Relaxed point defects in Sc4Ge3 (I-43d)

Each is one defect in a periodic cell, named by the atoms that it adds and removes. Nearby atoms may have rearranged, and its site needn't be the most stable one. Unless it was free, the lattice is the bulk crystal's, which may come from another functional.

Sn in place of one Ge atom (Ge23Sc32Sn), relaxed in r2SCAN:
56
Lattice="-8.2565 -8.2565 0 -8.2565 0 8.2565 16.5129 16.5129 -16.5129" pbc="T T T"
Sc 8.783 8.829 -15.976
Sc 13.896 15.016 -15.012
Sc 10.873 10.989 -13.861
Ge 8.26 10.321 -13.416
Ge 6.177 7.219 -12.382
Ge 10.319 13.435 -12.388
Sc 11.812 15.941 -11.839
Sc 6.755 9.76 -10.882
Sc 9.757 10.879 -10.877
Ge 7.224 12.385 -10.321
Sc 6.752 6.755 -9.762
Sc 9.757 13.891 -9.764
Ge 4.127 6.187 -9.295
Sc 3.576 8.844 -8.925
Sc 4.692 11.828 -8.814
Ge 2.062 3.078 -8.253
Ge 6.189 9.29 -8.257
Sc 0.553 0.563 -7.69
Sc 7.694 11.823 -7.696
Ge 0.003 6.192 -7.226
Sc 2.617 5.524 -6.78
Sc 5.666 6.729 -6.765
Sn 3.096 8.256 -6.192
Ge 5.167 12.395 -6.19
Sc -2.591 1.528 -5.62
Ge 0.015 2.067 -5.154
Sc -0.56 4.687 -4.69
Sc 0.526 7.684 -4.665
Ge -2.068 -1.033 -4.127
Ge 2.065 5.154 -4.123
Sc -3.562 4.691 -3.562
Sc -4.681 -0.587 -3.46
Ge -4.129 2.069 -3.09
Sc -1.504 1.502 -2.623
Sc 1.498 2.63 -2.627
Ge -1.032 4.128 -2.064
Ge 1.025 8.254 -2.054
Sc 1.498 5.626 -1.502
Ge -4.127 -2.061 -1.014
Sc -3.562 3.566 -0.566
Sc -4.701 0.572 -0.546
Ge -6.191 -5.154 -0.005
Ge -2.079 1.038 -0.003
Sc -8.816 -4.687 0.562
Ge -8.241 -2.067 1.026
Sc -5.619 -2.61 1.492
Ge -5.16 0 2.064
Ge -3.089 4.118 2.062
Sc -10.874 -6.759 2.627
Sc -5.619 2.61 2.636
Sc -8.819 -3.567 3.567
Sc -7.703 -0.563 3.561
Sc -11.821 -3.572 4.686
Ge -12.383 -6.196 5.142
Ge -7.231 0.003 6.182
Sc -9.758 -1.503 6.754

One Sc vacancy (Ge24Sc31), relaxed in r2SCAN:
55
Lattice="-8.2565 -8.2565 0 -8.2565 0 8.2565 16.5129 16.5129 -16.5129" pbc="T T T"
Sc 13.905 15.001 -15.022
Ge 8.251 10.416 -13.326
Ge 6.216 7.251 -12.399
Ge 10.33 13.446 -12.379
Sc 3.564 7.72 -11.777
Sc 6.751 9.762 -10.88
Sc 9.755 10.887 -10.877
Ge 7.229 12.393 -10.324
Sc 9.75 13.903 -9.769
Ge 4.117 6.214 -9.263
Sc 4.739 11.811 -8.827
Sc 3.333 8.826 -8.713
Ge 2.083 3.088 -8.261
Ge 6.13 9.258 -8.268
Sc -0.543 3.566 -7.7
Ge 0.032 6.248 -7.318
Sc 2.632 5.638 -6.762
Sc 5.635 6.749 -6.752
Ge 5.192 12.391 -6.186
Ge 3.19 8.249 -6.099
Sc -2.618 1.496 -5.626
Sc 2.623 10.877 -5.637
Ge -0.002 2.08 -5.17
Sc 0.571 7.802 -4.927
Sc -0.534 4.737 -4.695
Ge -2.064 -1.03 -4.121
Ge 2.08 5.169 -4.139
Sc -3.557 4.698 -3.559
Sc -4.7 -0.569 -3.52
Ge -4.119 2.071 -3.067
Sc -1.51 1.491 -2.611
Sc 1.498 2.63 -2.62
Ge 1.004 8.245 -2.13
Ge -1.004 4.115 -2.044
Sc 1.507 5.633 -1.509
Sc -1.506 6.749 -1.509
Ge -4.118 -2.066 -1.031
Sc -4.689 0.557 -0.546
Sc -3.517 3.562 -0.537
Ge -6.096 -5.069 -0.009
Ge -2.006 0.94 0.029
Sc -7.734 0.52 0.519
Sc -8.71 -4.926 0.569
Ge -8.266 -2.129 1.001
Sc -5.623 -2.62 1.495
Ge -5.167 -0.004 2.079
Ge -3.085 4.118 2.076
Sc -10.873 -6.761 2.629
Sc -5.628 2.627 2.625
Sc -8.824 -3.519 3.554
Sc -7.698 -0.545 3.565
Sc -11.815 -3.56 4.695
Ge -12.393 -6.179 5.168
Ge -7.315 0.03 6.247
Sc -9.737 -1.483 6.773

One Ge vacancy (Ge23Sc32), relaxed in r2SCAN:
55
Lattice="-8.2565 -8.2565 0 -8.2565 0 8.2565 16.5129 16.5129 -16.5129" pbc="T T T"
Sc 8.73 8.85 -15.975
Sc 13.901 15.02 -15.028
Ge 8.301 10.289 -13.431
Ge 6.152 7.219 -12.377
Ge 10.332 13.403 -12.377
Sc 4.696 4.707 -11.812
Sc 11.799 15.965 -11.809
Sc 9.762 10.872 -10.895
Sc 6.742 9.761 -10.849
Ge 7.229 12.387 -10.319
Sc 1.506 5.646 -9.743
Ge 4.129 6.216 -9.215
Sc 3.529 8.812 -8.794
Sc 4.696 11.811 -8.803
Ge 2.075 3.115 -8.262
Ge 6.157 9.275 -8.221
Sc 0.557 0.583 -7.686
Sc -0.541 3.6 -7.693
Ge 0.044 6.229 -7.207
Sc 5.728 6.731 -6.782
Sc 2.673 5.657 -6.743
Ge 5.187 12.394 -6.184
Sc -2.529 1.531 -5.599
Sc 2.673 10.861 -5.638
Ge 0.049 2.072 -5.15
Sc -0.561 4.685 -4.69
Sc 0.474 7.668 -4.662
Ge -2.099 -1.014 -4.161
Ge 2.073 5.235 -4.148
Sc -3.561 -3.549 -3.578
Sc 3.528 7.707 -3.588
Ge -4.127 2.045 -3.166
Sc -1.494 1.503 -2.617
Sc 1.505 2.638 -2.639
Ge -1.028 4.131 -2.062
Ge 1.015 8.253 -2.056
Sc -6.751 -2.633 -1.486
Sc -1.514 -1.499 -1.532
Sc -1.494 6.758 -1.508
Ge -4.131 -2.068 -1.047
Sc -4.714 0.553 -0.573
Sc -3.56 3.554 -0.57
Ge -6.184 -5.23 0.023
Ge -2.104 1.043 -0.004
Sc -8.817 -4.681 0.565
Ge -8.207 -2.068 1.025
Sc -5.598 -2.636 1.515
Ge -5.156 0.003 2.066
Ge -3.07 4.125 2.059
Sc -10.868 -6.759 2.647
Sc -5.598 2.641 2.616
Sc -8.798 -3.596 3.568
Sc -7.7 -0.578 3.561
Ge -12.387 -6.183 5.178
Ge -7.242 0.009 6.188
